Relaxed structures: Fm-3m Ca(111) on Cmcm AgCuS(100)

4 cells of Ca(111) on 1 of AgCuS(100), with [1-21] along [010]; the film is strained by +3.3% and −1.2% in the plane and −0.2% along its normal. The learned potential PET-MAD placed the film on the substrate, for up to three pairs of terminations. DFT then relaxed up to 6 Å on each side of the interface, with the rest of the substrate held and the rest of the film rigid, and the same atoms of each slab alone.

The interface (Ag24Ca16Cu24S24), relaxed in r2SCAN+rVV10:
88
Lattice="6.7183 0 0 0 8.1124 0 0 0 46.08" pbc="T T F"
S 4.562 2.02 6.789
S 2.158 6.076 6.778
Ag 3.376 4.06 7.308
Ag 3.348 8.11 7.329
Cu 6.482 2.031 7.743
Cu 0.241 6.07 7.736
Cu 4.181 2.032 8.991
Cu 2.527 6.076 8.986
S 1.445 2.051 9.116
S 5.276 6.106 9.105
Ag 6.674 4.052 9.406
Ag 0.055 8.104 9.386
Ag 3.363 4.064 10.933
Ag 3.367 8.111 10.907
Cu 0.342 2.026 11.109
S 4.743 2.031 11.134
S 1.972 6.09 11.131
Cu 6.364 6.094 11.105
Ag 0 0 13.074
S 1.361 2.028 13.074
Cu 3.635 2.028 13.074
Ag 0 4.056 13.074
Cu 3.083 6.084 13.074
S 5.357 6.084 13.074
Ag 3.359 0 15.041
Cu 0.276 2.028 15.041
S 4.72 2.028 15.041
Ag 3.359 4.056 15.041
S 1.998 6.084 15.041
Cu 6.442 6.084 15.041
Ag 0 0 17.008
S 1.361 2.028 17.008
Cu 3.635 2.028 17.008
Ag 0 4.056 17.008
Cu 3.083 6.084 17.008
S 5.357 6.084 17.008
Ag 3.359 0 18.975
Cu 0.276 2.028 18.975
S 4.72 2.028 18.975
Ag 3.359 4.056 18.975
S 1.998 6.084 18.975
Cu 6.442 6.084 18.975
Ag 0 0 20.942
S 1.361 2.028 20.942
Cu 3.635 2.028 20.942
Ag 0 4.056 20.942
Cu 3.083 6.084 20.942
S 5.357 6.084 20.942
Ag 3.359 0 22.909
Cu 0.276 2.028 22.909
S 4.72 2.028 22.909
Ag 3.359 4.056 22.909
S 1.998 6.084 22.909
Cu 6.442 6.084 22.909
S 5.366 6.907 24.689
Ag 5.625 3.882 24.833
S 1.233 1.877 24.861
Cu 3.424 2.48 25.001
Cu 3.452 5.777 25.016
Ag 1.235 7.475 25.201
Ag 1.542 4.202 25.861
Ag 3.814 0.118 26.351
Cu 3.999 4.119 26.871
Ag 6.223 5.717 26.925
Cu 2.238 6.278 27.205
Cu 6.291 3.093 27.387
Ag 2.287 2.031 27.64
Cu 0.685 7.976 27.726
S 5.59 1.109 28.206
S 3.409 5.249 28.749
Ca 0.857 5.332 29.668
Ca 4.081 7.555 29.734
Ca 4.378 3.125 29.857
Ca 0.8 1.353 30.163
S 5.436 5.421 31.522
S 1.959 7.375 31.57
Ca 3.112 5.325 33.053
Ca 3.06 1.286 33.213
Ca 6.376 3.404 33.224
Ca 6.431 7.384 33.202
Ca 5.41 1.317 36.415
Ca 2.05 3.345 36.415
Ca 5.41 5.373 36.415
Ca 2.05 7.402 36.415
Ca 1.1 1.317 39.52
Ca 4.459 3.346 39.52
Ca 1.1 5.374 39.52
Ca 4.459 7.402 39.52

The strained slab of Fm-3m Ca(111) alone (Ca16), relaxed in r2SCAN+rVV10:
16
Lattice="6.7183 0 0 0 8.1124 0 0 0 22.4" pbc="T T F"
Ca 1.646 1.878 6.51
Ca 5.007 3.906 6.51
Ca 1.651 5.934 6.506
Ca 5.008 7.961 6.511
Ca 4.037 1.876 9.612
Ca 0.676 3.9 9.612
Ca 4.035 5.933 9.614
Ca 0.676 7.959 9.613
Ca 6.412 1.865 12.789
Ca 3.052 3.893 12.789
Ca 6.412 5.921 12.789
Ca 3.052 7.949 12.789
Ca 2.102 1.865 15.894
Ca 5.461 3.893 15.894
Ca 2.102 5.921 15.894
Ca 5.461 7.95 15.894
